Relaxed structures: Fm-3m HgF2(100) on Fd-3m Si(100)

1 cell of HgF2(100) on 1 of Si(100), with [01-1] along [011]; the film is strained by −2.0% and −2.0% in the plane and +2.1% along its normal. The learned potential PET-MAD placed the film on the substrate, for up to three pairs of terminations. DFT then relaxed up to 6 Å on each side of the interface, with the rest of the substrate held and the rest of the film rigid, and the same atoms of each slab alone.

The interface (16 F, 2 H, 8 Hg and 17 Si atoms), relaxed in r2SCAN+rVV10:
43
Lattice="3.8403 0 0 0 3.8403 0 0 0 60.48" pbc="T T F"
H 1.923 1.659 7.077
H 1.915 3.691 8.227
Si 1.92 2.223 8.451
Si 3.839 1.895 9.742
Si 0 3.818 11.099
Si 1.92 0.002 12.455
Si 1.92 1.92 13.809
Si 0 1.92 15.167
Si 0 0 16.525
Si 1.92 0 17.883
Si 1.92 1.92 19.24
Si 0 1.92 20.598
Si 0 0 21.956
Si 1.92 0 23.314
Si 1.92 1.92 24.671
Si 0 1.923 26.035
Si 0.024 0.004 27.396
Si 1.95 0.007 28.749
F 0.028 1.919 30.09
Si 1.71 1.928 30.066
Hg 2.027 1.962 32.447
F 1.954 0.034 33.883
F 0.015 1.959 33.892
Hg 0.039 0.046 35.308
F 1.959 0.052 36.703
F 0.04 1.971 36.706
Hg 1.961 1.973 38.114
F 1.961 0.053 39.528
F 0.041 1.973 39.528
Hg 0.041 0.053 40.942
F 1.961 0.053 42.356
F 0.041 1.973 42.356
Hg 1.961 1.973 43.77
F 1.961 0.053 45.184
F 0.041 1.973 45.184
Hg 0.041 0.053 46.597
F 1.961 0.053 48.012
F 0.041 1.973 48.012
Hg 1.96 1.967 49.423
F 1.904 0.044 50.743
F 0.02 1.966 50.919
Hg 0.26 0.046 52.293
F 2.284 0.059 53.384

The strained slab of Fm-3m HgF2(100) alone (16 F and 8 Hg atoms), relaxed in r2SCAN+rVV10:
24
Lattice="3.8403 0 0 0 3.8403 0 0 0 35.84" pbc="T T F"
F 0.295 1.99 6.925
Hg 2.139 1.984 7.996
F 1.937 0.064 9.32
F 3.837 1.984 9.56
Hg 0.043 0.065 10.856
F 1.963 0.067 12.227
F 0.045 1.987 12.3
Hg 1.963 1.986 13.671
F 1.963 0.066 15.085
F 0.043 1.986 15.085
Hg 0.043 0.066 16.499
F 1.963 0.066 17.913
F 0.043 1.986 17.913
Hg 1.963 1.986 19.327
F 1.963 0.066 20.741
F 0.043 1.986 20.741
Hg 0.043 0.066 22.155
F 1.963 0.066 23.569
F 0.043 1.986 23.569
Hg 1.962 1.98 24.98
F 1.906 0.057 26.3
F 0.022 1.979 26.476
Hg 0.262 0.059 27.85
F 2.286 0.071 28.942
